Relaxed structures from a DFT study of a Ge vacancy near the interface of pseudomorphic Si0.5Ge0.5 on Si(001)

They can include metastable forms and reference structures, such as a clean host or a free molecule. Learned potentials proposed many of the starting structures, and made any amorphous part.

A periodic cell (Ge59Si180, charge +1, net moment 1 μB), relaxed in r2SCAN:
239
Lattice="12.174 0 0 0 12.174 0 0 0 33.1968" pbc="T T T"
Ge 7.912 0.594 0.701
Si 11.593 1.819 0.689
Si 3.047 3.023 0.745
Si 6.676 4.266 0.685
Ge 10.345 5.471 0.681
Ge 1.833 6.673 0.726
Si 5.466 7.964 0.696
Ge 9.117 9.162 0.712
Ge 0.629 10.311 0.712
Si 4.269 11.573 0.734
Ge 0.028 0.021 2.126
Si 3.654 1.206 2.124
Ge 7.254 2.45 2.117
Ge 10.999 3.63 2.115
Si 2.416 4.823 2.121
Ge 6.077 6.113 2.064
Ge 9.785 7.319 2.142
Si 1.23 8.499 2.137
Si 4.894 9.763 2.103
Si 8.48 10.96 2.138
Si 1.868 0.608 3.529
Si 5.451 1.787 3.524
Ge 9.128 3.042 3.531
Si 0.633 4.259 3.532
Ge 4.233 5.482 3.508
Ge 7.9 6.733 3.541
Si 11.637 7.879 3.528
Ge 3.065 9.15 3.519
Si 6.68 10.359 3.52
Ge 10.319 11.558 3.517
Ge 4.868 3.621 4.937
Si 0.032 6.068 4.901
Si 3.662 7.313 4.915
Si 7.282 8.567 4.916
Ge 10.992 9.702 4.917
Si 2.471 10.997 4.924
Si 6.073 12.165 4.911
Ge 9.721 1.211 5.002
Ge 1.229 2.426 4.951
Ge 8.499 4.875 4.975
Si 7.842 0.61 6.332
Ge 1.86 6.668 6.318
Ge 5.482 7.908 6.324
Ge 9.124 9.099 6.335
Ge 0.647 10.403 6.346
Si 4.268 11.589 6.303
Si 11.578 1.813 6.374
Si 3.054 3.05 6.361
Si 6.681 4.224 6.356
Ge 10.4 5.477 6.353
Si 7.236 2.409 7.708
Si 10.996 3.624 7.728
Si 2.502 4.856 7.731
Ge 4.853 9.778 7.743
Ge 8.546 10.995 7.744
Si 0.01 0.032 7.783
Ge 3.653 1.219 7.762
Ge 6.099 6.045 7.78
Si 9.725 7.283 7.761
Ge 1.207 8.512 7.762
Ge 9.106 3 9.045
Ge 0.668 4.253 9.116
Si 7.952 6.683 9.144
Si 10.394 11.55 9.146
Si 1.805 0.628 9.165
Si 5.479 1.865 9.168
Si 4.26 5.442 9.176
Ge 11.519 7.895 9.2
Ge 3.026 9.153 9.216
Ge 6.713 10.368 9.187
Ge 9.764 1.21 10.544
Ge 8.558 4.835 10.525
Ge 6.131 0.077 10.606
Si 1.248 2.446 10.561
Si 4.839 3.642 10.572
Si 0.022 6.037 10.559
Ge 3.643 7.252 10.61
Ge 7.319 8.472 10.585
Si 10.915 9.755 10.569
Si 2.399 11.027 10.553
Ge 0.546 10.499 11.946
Si 7.998 0.604 12.02
Ge 11.494 2.187 11.972
Si 3.015 3.082 11.972
Ge 6.713 4.188 11.969
Ge 10.518 5.074 11.978
Si 1.768 6.656 11.979
Si 5.485 7.863 11.983
Si 9.168 9.062 11.971
Ge 4.225 11.626 11.965
Ge 9.735 7.104 13.332
Ge 1.163 8.55 13.331
Ge 4.885 9.728 13.336
Si 12.116 0.216 13.362
Si 3.71 1.312 13.355
Si 7.591 2.475 13.406
Si 2.181 4.802 13.393
Ge 5.992 6.025 13.413
Si 8.606 10.919 13.351
Ge 1.85 0.675 14.732
Si 0.195 4.15 14.729
Si 10.382 11.599 14.743
Ge 5.614 1.882 14.751
Si 9.506 3.195 14.775
Si 4.078 5.409 14.771
Si 7.884 6.61 14.778
Ge 11.506 7.918 14.79
Ge 3.041 9.086 14.773
Ge 6.751 10.376 14.753
Si 6.106 0.018 16.166
Ge 9.755 1.251 16.158
Ge 1.162 2.497 16.18
Si 4.858 3.675 16.152
Si 8.55 4.847 16.167
Ge 12.139 6.039 16.185
Si 3.625 7.242 16.167
Ge 7.321 8.48 16.159
Si 10.939 9.792 16.156
Ge 2.429 10.97 16.169
Si 7.895 0.626 17.548
Si 3.06 3.067 17.542
Si 6.692 4.263 17.515
Si 5.449 7.884 17.527
Si 9.149 9.153 17.547
Si 0.579 10.347 17.547
Si 4.289 11.584 17.537
Si 11.564 1.804 17.612
Si 10.3 5.492 17.597
Si 1.831 6.674 17.559
Si 3.644 1.223 18.897
Si 7.285 2.449 18.902
Si 10.937 3.653 18.931
Si 2.442 4.867 18.926
Si 6.091 6.085 18.899
Si 9.735 7.335 18.931
Si 1.2 8.515 18.898
Si 4.865 9.733 18.883
Si 8.516 10.97 18.904
Si 12.17 12.154 18.943
Si 1.831 0.603 20.277
Si 5.465 1.835 20.27
Si 9.11 3.047 20.281
Si 0.604 4.259 20.277
Si 4.272 5.479 20.278
Si 7.903 6.712 20.274
Si 11.567 7.915 20.285
Si 3.037 9.132 20.252
Si 6.687 10.346 20.258
Si 10.333 11.563 20.287
Si 6.077 0 21.622
Si 9.724 1.22 21.64
Si 1.213 2.432 21.634
Si 4.866 3.655 21.641
Si 8.511 4.881 21.635
Si 0.001 6.086 21.64
Si 3.65 7.312 21.626
Si 7.293 8.531 21.637
Si 10.949 9.739 21.644
Si 2.436 10.951 21.633
Si 7.9 0.605 22.996
Si 11.558 1.827 22.995
Si 3.037 3.045 22.997
Si 6.692 4.265 23.001
Si 10.343 5.48 22.996
Si 1.828 6.7 22.995
Si 5.471 7.92 22.997
Si 9.123 9.129 23.001
Si 0.606 10.351 22.997
Si 4.259 11.564 22.994
Si 12.169 0.004 24.358
Si 3.648 1.219 24.354
Si 7.3 2.435 24.357
Si 10.952 3.654 24.357
Si 2.432 4.873 24.358
Si 6.08 6.092 24.359
Si 9.734 7.304 24.361
Si 1.213 8.525 24.357
Si 4.865 9.742 24.36
Si 8.514 10.957 24.36
Si 1.823 0.614 25.717
Si 5.474 1.826 25.716
Si 9.128 3.041 25.719
Si 0.605 4.267 25.718
Si 4.257 5.479 25.72
Si 7.91 6.694 25.721
Si 11.562 7.916 25.72
Si 3.039 9.134 25.718
Si 6.691 10.346 25.722
Si 10.342 11.567 25.72
Si 6.083 0.001 27.079
Si 9.737 1.219 27.084
Si 1.216 2.442 27.078
Si 4.869 3.652 27.08
Si 8.518 4.866 27.082
Si 12.17 6.092 27.083
Si 3.645 7.306 27.078
Si 7.301 8.52 27.082
Si 10.951 9.742 27.083
Si 2.432 10.962 27.076
Si 7.908 0.609 28.441
Si 11.569 1.829 28.442
Si 3.044 3.048 28.441
Si 6.695 4.255 28.445
Si 10.345 5.477 28.443
Si 1.824 6.701 28.444
Si 5.473 7.907 28.437
Si 9.125 9.132 28.444
Si 0.609 10.354 28.437
Si 4.257 11.568 28.438
Si 0.011 0.006 29.803
Si 3.65 1.22 29.802
Si 7.299 2.429 29.811
Si 10.96 3.652 29.806
Si 2.438 4.875 29.803
Si 6.079 6.082 29.801
Si 9.729 7.303 29.803
Si 1.216 8.533 29.801
Si 4.867 9.736 29.79
Si 8.518 10.962 29.806
Si 1.837 0.607 31.176
Si 5.467 1.828 31.172
Si 9.133 3.036 31.164
Si 0.621 4.255 31.163
Si 4.26 5.479 31.176
Si 7.9 6.694 31.163
Si 11.56 7.918 31.152
Si 3.048 9.134 31.161
Si 6.685 10.349 31.156
Si 10.357 11.573 31.155
Si 9.77 1.221 32.527
Si 1.238 2.437 32.541
Si 4.848 3.648 32.547
Si 8.487 4.855 32.512
Si 0.006 6.093 32.495
Si 3.668 7.319 32.526
Si 7.279 8.523 32.517
Si 10.957 9.747 32.506
Si 2.473 10.959 32.535
Si 6.058 12.165 32.521

A periodic cell (Ge59Si180, charge +2), relaxed in r2SCAN:
239
Lattice="12.174 0 0 0 12.174 0 0 0 33.1968" pbc="T T T"
Ge 7.916 0.587 0.696
Si 11.599 1.811 0.683
Si 3.054 3.017 0.739
Si 6.681 4.261 0.68
Ge 10.349 5.463 0.671
Ge 1.841 6.664 0.72
Si 5.469 7.958 0.688
Ge 9.119 9.155 0.703
Ge 0.634 10.305 0.702
Si 4.275 11.565 0.732
Ge 0.031 0.014 2.12
Si 3.66 1.203 2.119
Ge 7.258 2.448 2.114
Ge 11.003 3.627 2.108
Si 2.424 4.816 2.12
Ge 6.077 6.111 2.059
Ge 9.782 7.311 2.133
Si 1.233 8.493 2.127
Si 4.899 9.753 2.102
Si 8.482 10.953 2.134
Si 1.875 0.599 3.519
Si 5.456 1.784 3.524
Ge 9.134 3.04 3.526
Si 0.64 4.253 3.527
Ge 4.244 5.472 3.516
Ge 7.899 6.733 3.537
Si 11.639 7.871 3.513
Ge 3.07 9.132 3.513
Si 6.688 10.351 3.52
Ge 10.322 11.55 3.509
Ge 1.234 2.419 4.942
Si 0.03 6.067 4.891
Si 3.653 7.297 4.924
Si 7.283 8.564 4.927
Ge 10.988 9.688 4.904
Si 2.478 10.985 4.907
Si 6.081 12.164 4.908
Ge 9.731 1.21 4.994
Ge 4.884 3.614 4.952
Ge 8.493 4.878 4.967
Si 7.854 0.613 6.33
Ge 10.393 5.495 6.336
Ge 1.846 6.649 6.33
Ge 5.477 7.897 6.33
Ge 9.134 9.093 6.343
Ge 0.657 10.378 6.315
Si 4.272 11.584 6.29
Si 11.586 1.808 6.371
Si 3.053 3.046 6.364
Si 6.705 4.215 6.381
Si 0.027 0 7.744
Ge 3.668 1.216 7.748
Si 7.279 2.399 7.737
Si 10.98 3.643 7.694
Ge 4.849 9.782 7.735
Ge 8.557 11.007 7.742
Si 2.468 4.829 7.75
Ge 6.083 6.036 7.787
Si 9.72 7.279 7.779
Ge 1.203 8.507 7.759
Si 1.799 0.63 9.142
Ge 9.179 2.97 9.094
Ge 0.607 4.217 9.143
Si 10.422 11.566 9.139
Si 5.492 1.858 9.161
Si 4.227 5.431 9.174
Si 7.939 6.664 9.156
Ge 11.532 7.892 9.216
Ge 3.024 9.166 9.211
Ge 6.727 10.362 9.169
Si 0.966 2.32 10.547
Si 4.726 3.596 10.545
Ge 8.502 4.801 10.529
Si 2.419 11.053 10.546
Ge 6.235 0.095 10.581
Ge 10.151 1.284 10.597
Si 0.011 6.03 10.575
Ge 3.642 7.267 10.591
Ge 7.331 8.48 10.577
Si 10.941 9.781 10.562
Si 2.844 3.011 11.93
Ge 4.28 11.648 11.942
Si 8.162 0.645 11.976
Ge 6.615 4.163 11.952
Ge 10.431 5.21 11.978
Si 1.777 6.703 11.97
Si 5.494 7.876 11.967
Si 9.179 9.106 11.96
Ge 0.532 10.629 11.966
Si 3.614 1.286 13.335
Si 2.382 4.869 13.346
Ge 9.739 7.19 13.337
Ge 1.167 8.622 13.315
Ge 4.891 9.741 13.317
Si 8.608 10.948 13.338
Si 12.001 0.409 13.372
Si 7.37 2.382 13.36
Ge 11.103 3.176 13.391
Ge 6.053 6.051 13.392
Ge 1.791 0.655 14.728
Ge 5.481 1.826 14.74
Si 0.621 4.223 14.749
Ge 6.75 10.382 14.737
Si 9.133 3.017 14.772
Si 4.198 5.438 14.761
Si 7.918 6.63 14.763
Ge 11.542 7.941 14.776
Ge 3.055 9.098 14.761
Si 10.364 11.597 14.754
Si 4.872 3.668 16.149
Si 8.538 4.846 16.142
Ge 7.323 8.485 16.147
Si 6.071 -0.001 16.165
Ge 9.683 1.198 16.198
Ge 1.249 2.48 16.226
Ge 12.167 6.051 16.159
Si 3.642 7.249 16.152
Si 10.947 9.788 16.157
Ge 2.409 10.957 16.167
Si 6.704 4.257 17.507
Si 10.322 5.456 17.546
Si 1.846 6.679 17.546
Si 5.456 7.887 17.521
Si 9.151 9.146 17.538
Si 4.272 11.571 17.541
Si 7.851 0.588 17.58
Si 11.552 1.827 17.567
Si 3.112 3.055 17.581
Si 0.575 10.344 17.555
Si 12.161 0 18.917
Si 3.667 1.21 18.922
Si 7.281 2.442 18.907
Si 10.941 3.648 18.922
Si 2.45 4.87 18.924
Si 6.09 6.079 18.889
Si 9.744 7.306 18.893
Si 1.207 8.509 18.895
Si 4.858 9.722 18.884
Si 8.5 10.942 18.917
Si 1.826 0.604 20.267
Si 5.48 1.826 20.29
Si 9.115 3.038 20.273
Si 0.609 4.256 20.267
Si 4.277 5.477 20.276
Si 7.914 6.698 20.253
Si 11.566 7.899 20.266
Si 3.038 9.124 20.257
Si 6.679 10.326 20.27
Si 10.334 11.561 20.272
Si 9.726 1.214 21.634
Si 1.213 2.43 21.629
Si 4.865 3.652 21.644
Si 8.514 4.873 21.626
Si 0 6.08 21.633
Si 3.652 7.306 21.629
Si 7.296 8.51 21.632
Si 10.95 9.731 21.625
Si 2.431 10.95 21.625
Si 6.085 12.163 21.631
Si 7.91 0.597 22.997
Si 11.56 1.821 22.989
Si 3.037 3.041 22.995
Si 6.697 4.26 22.996
Si 10.345 5.473 22.989
Si 1.828 6.692 22.991
Si 5.476 7.906 22.997
Si 9.128 9.121 22.99
Si 0.605 10.341 22.987
Si 4.258 11.558 22.99
Si 12.169 12.17 24.35
Si 3.648 1.213 24.35
Si 7.303 2.43 24.353
Si 10.952 3.648 24.352
Si 2.43 4.868 24.356
Si 6.082 6.083 24.36
Si 9.736 7.298 24.353
Si 1.213 8.519 24.351
Si 4.867 9.736 24.354
Si 8.52 10.948 24.356
Si 1.824 0.606 25.71
Si 5.477 1.82 25.71
Si 9.132 3.034 25.715
Si 0.605 4.26 25.714
Si 4.259 5.47 25.717
Si 7.914 6.688 25.717
Si 11.564 7.909 25.715
Si 3.042 9.126 25.712
Si 6.695 10.339 25.715
Si 10.348 11.558 25.716
Si 9.74 1.212 27.079
Si 1.217 2.435 27.073
Si 4.87 3.645 27.075
Si 8.521 4.861 27.078
Si 12.171 6.085 27.078
Si 3.647 7.3 27.072
Si 7.303 8.515 27.076
Si 10.955 9.736 27.078
Si 2.434 10.956 27.07
Si 6.086 12.17 27.072
Si 7.912 0.601 28.435
Si 11.572 1.821 28.436
Si 3.046 3.039 28.435
Si 6.698 4.248 28.438
Si 10.349 5.47 28.439
Si 1.827 6.694 28.438
Si 5.476 7.9 28.43
Si 9.128 9.126 28.439
Si 0.613 10.347 28.432
Si 4.261 11.561 28.431
Si 0.015 0 29.799
Si 3.653 1.215 29.796
Si 7.302 2.423 29.804
Si 10.962 3.646 29.801
Si 2.441 4.869 29.796
Si 6.081 6.076 29.793
Si 9.732 7.297 29.797
Si 1.219 8.527 29.795
Si 4.869 9.731 29.784
Si 8.521 10.957 29.8
Si 11.565 7.911 31.145
Si 6.688 10.343 31.149
Si 10.361 11.566 31.148
Si 1.843 0.6 31.17
Si 5.472 1.821 31.167
Si 9.137 3.028 31.157
Si 0.626 4.247 31.157
Si 4.265 5.472 31.167
Si 7.903 6.688 31.155
Si 3.052 9.128 31.154
Si 9.772 1.215 32.523
Si 1.243 2.431 32.536
Si 4.852 3.644 32.54
Si 8.489 4.849 32.504
Si 0.01 6.086 32.489
Si 3.671 7.314 32.518
Si 7.281 8.517 32.509
Si 10.96 9.741 32.499
Si 2.478 10.954 32.53
Si 6.061 12.159 32.517

A periodic cell (Ge59Si180, charge +2), relaxed in r2SCAN:
239
Lattice="12.174 0 0 0 12.174 0 0 0 33.1968" pbc="T T T"
Ge 7.913 0.592 0.7
Si 11.595 1.817 0.688
Si 3.049 3.021 0.745
Si 6.679 4.265 0.685
Ge 10.348 5.469 0.679
Ge 1.835 6.672 0.725
Si 5.466 7.963 0.696
Ge 9.117 9.161 0.711
Ge 0.63 10.309 0.711
Si 4.27 11.572 0.734
Ge 0.027 0.02 2.126
Si 3.655 1.205 2.126
Ge 7.255 2.45 2.118
Ge 11.001 3.63 2.115
Si 2.417 4.822 2.122
Ge 6.079 6.113 2.065
Ge 9.785 7.318 2.141
Si 1.23 8.499 2.137
Si 4.893 9.762 2.105
Si 8.479 10.959 2.139
Si 1.868 0.605 3.53
Si 5.452 1.786 3.526
Ge 9.131 3.04 3.529
Si 0.637 4.257 3.533
Ge 4.236 5.479 3.511
Ge 7.903 6.731 3.543
Si 11.639 7.877 3.529
Ge 3.066 9.147 3.522
Si 6.681 10.358 3.522
Ge 10.319 11.556 3.516
Ge 4.869 3.62 4.942
Si 0.031 6.067 4.902
Si 3.661 7.31 4.918
Si 7.282 8.565 4.92
Ge 10.99 9.701 4.919
Si 2.468 10.993 4.928
Si 6.074 12.165 4.915
Ge 9.723 1.21 5.004
Ge 1.23 2.425 4.953
Ge 8.5 4.873 4.976
Si 7.846 0.61 6.335
Ge 1.859 6.665 6.323
Ge 5.485 7.903 6.329
Ge 9.126 9.095 6.341
Si 4.268 11.588 6.304
Si 11.58 1.812 6.376
Si 3.053 3.049 6.365
Si 6.685 4.222 6.36
Ge 10.403 5.473 6.355
Ge 0.645 10.399 6.351
Si 7.241 2.409 7.715
Si 10.998 3.622 7.734
Si 2.499 4.855 7.737
Ge 4.851 9.776 7.74
Ge 8.545 10.995 7.75
Si 0.009 0.032 7.787
Ge 3.653 1.218 7.765
Ge 6.101 6.041 7.786
Si 9.724 7.277 7.768
Ge 1.204 8.507 7.768
Ge 9.113 2.999 9.054
Ge 0.665 4.25 9.127
Si 1.805 0.627 9.169
Si 5.48 1.863 9.167
Si 4.259 5.441 9.177
Si 7.957 6.678 9.157
Ge 11.517 7.887 9.21
Ge 3.029 9.153 9.214
Ge 6.712 10.364 9.185
Si 10.396 11.549 9.151
Ge 8.56 4.827 10.542
Ge 6.124 0.071 10.601
Ge 9.76 1.208 10.555
Si 1.248 2.445 10.57
Si 4.838 3.64 10.567
Si 0.025 6.03 10.576
Ge 3.647 7.256 10.606
Ge 7.318 8.471 10.586
Si 10.913 9.753 10.571
Si 2.398 11.024 10.553
Ge 0.551 10.489 11.945
Si 7.987 0.597 12.016
Ge 11.499 2.166 11.989
Si 3.022 3.08 11.971
Ge 6.702 4.189 11.969
Ge 10.515 5.085 12.014
Si 1.78 6.661 11.979
Si 5.487 7.866 11.985
Si 9.165 9.07 11.97
Ge 4.223 11.622 11.964
Ge 9.731 7.121 13.336
Ge 1.168 8.55 13.333
Ge 4.884 9.729 13.335
Si 12.117 0.199 13.364
Si 3.701 1.306 13.352
Si 7.552 2.462 13.397
Si 2.219 4.815 13.386
Ge 5.999 6.03 13.412
Si 8.599 10.921 13.351
Ge 1.849 0.668 14.731
Si 0.254 4.177 14.708
Si 10.379 11.594 14.74
Ge 5.593 1.875 14.755
Si 9.44 3.179 14.757
Si 4.097 5.417 14.775
Si 7.885 6.62 14.778
Ge 11.51 7.927 14.789
Ge 3.045 9.088 14.774
Ge 6.748 10.376 14.754
Ge 9.755 1.252 16.147
Si 6.103 0.018 16.166
Ge 1.163 2.498 16.166
Si 4.858 3.677 16.151
Si 8.546 4.853 16.159
Ge 12.14 6.045 16.177
Si 3.628 7.246 16.169
Ge 7.319 8.485 16.162
Si 10.938 9.795 16.158
Ge 2.431 10.969 16.171
Si 7.894 0.629 17.544
Si 3.06 3.07 17.538
Si 6.691 4.264 17.514
Si 5.45 7.887 17.531
Si 9.15 9.154 17.547
Si 0.58 10.351 17.547
Si 4.29 11.584 17.54
Si 11.563 1.814 17.6
Si 10.302 5.488 17.586
Si 1.833 6.678 17.556
Si 3.643 1.226 18.894
Si 7.286 2.451 18.899
Si 10.935 3.656 18.927
Si 2.438 4.869 18.922
Si 6.09 6.086 18.899
Si 9.735 7.332 18.925
Si 1.198 8.518 18.896
Si 4.864 9.735 18.886
Si 8.517 10.973 18.902
Si 12.168 12.162 18.935
Si 1.83 0.607 20.273
Si 5.465 1.837 20.268
Si 9.11 3.048 20.279
Si 0.602 4.26 20.275
Si 4.271 5.479 20.275
Si 7.905 6.712 20.27
Si 11.567 7.915 20.282
Si 3.037 9.133 20.252
Si 6.689 10.35 20.257
Si 10.335 11.567 20.282
Si 6.075 0.003 21.621
Si 9.723 1.222 21.638
Si 1.211 2.434 21.633
Si 4.864 3.657 21.639
Si 8.511 4.882 21.634
Si -0.001 6.088 21.639
Si 3.648 7.313 21.625
Si 7.294 8.532 21.634
Si 10.948 9.742 21.64
Si 2.432 10.955 21.63
Si 7.901 0.608 22.995
Si 11.558 1.828 22.994
Si 3.036 3.047 22.996
Si 6.692 4.267 22.999
Si 10.343 5.481 22.995
Si 1.827 6.701 22.994
Si 5.472 7.92 22.994
Si 9.124 9.131 22.998
Si 0.605 10.352 22.995
Si 4.258 11.565 22.991
Si 12.167 0.005 24.357
Si 3.646 1.22 24.353
Si 7.298 2.437 24.356
Si 10.95 3.656 24.356
Si 2.43 4.875 24.357
Si 6.079 6.094 24.358
Si 9.733 7.306 24.36
Si 1.212 8.527 24.356
Si 4.863 9.744 24.358
Si 8.512 10.959 24.358
Si 1.822 0.614 25.716
Si 5.474 1.827 25.715
Si 9.128 3.042 25.718
Si 0.605 4.268 25.717
Si 4.257 5.479 25.719
Si 7.91 6.695 25.72
Si 11.562 7.917 25.72
Si 3.039 9.134 25.717
Si 6.691 10.346 25.72
Si 10.342 11.567 25.719
Si 6.082 0.002 27.078
Si 9.736 1.22 27.083
Si 1.215 2.443 27.078
Si 4.867 3.653 27.079
Si 8.517 4.868 27.081
Si 12.169 6.093 27.082
Si 3.644 7.307 27.076
Si 7.299 8.521 27.081
Si 10.95 9.744 27.082
Si 2.43 10.963 27.075
Si 7.908 0.608 28.44
Si 11.569 1.829 28.441
Si 3.044 3.047 28.44
Si 6.695 4.255 28.443
Si 10.346 5.477 28.443
Si 1.824 6.701 28.443
Si 5.473 7.907 28.436
Si 9.124 9.132 28.443
Si 0.609 10.354 28.436
Si 4.258 11.567 28.437
Si 0.011 0.007 29.803
Si 3.65 1.221 29.801
Si 7.299 2.43 29.81
Si 10.959 3.653 29.805
Si 2.438 4.876 29.802
Si 6.078 6.082 29.8
Si 9.728 7.304 29.801
Si 1.216 8.534 29.8
Si 4.866 9.737 29.79
Si 8.518 10.963 29.805
Si 1.839 0.606 31.174
Si 5.469 1.828 31.172
Si 9.134 3.035 31.162
Si 0.622 4.253 31.162
Si 4.261 5.477 31.175
Si 7.9 6.694 31.162
Si 11.561 7.917 31.15
Si 3.049 9.133 31.16
Si 6.685 10.348 31.155
Si 10.357 11.572 31.153
Si 9.77 1.221 32.527
Si 1.24 2.436 32.541
Si 4.848 3.648 32.547
Si 8.488 4.855 32.511
Si 0.006 6.092 32.493
Si 3.668 7.319 32.525
Si 7.278 8.523 32.517
Si 10.956 9.747 32.505
Si 2.473 10.959 32.535
Si 6.058 12.165 32.521
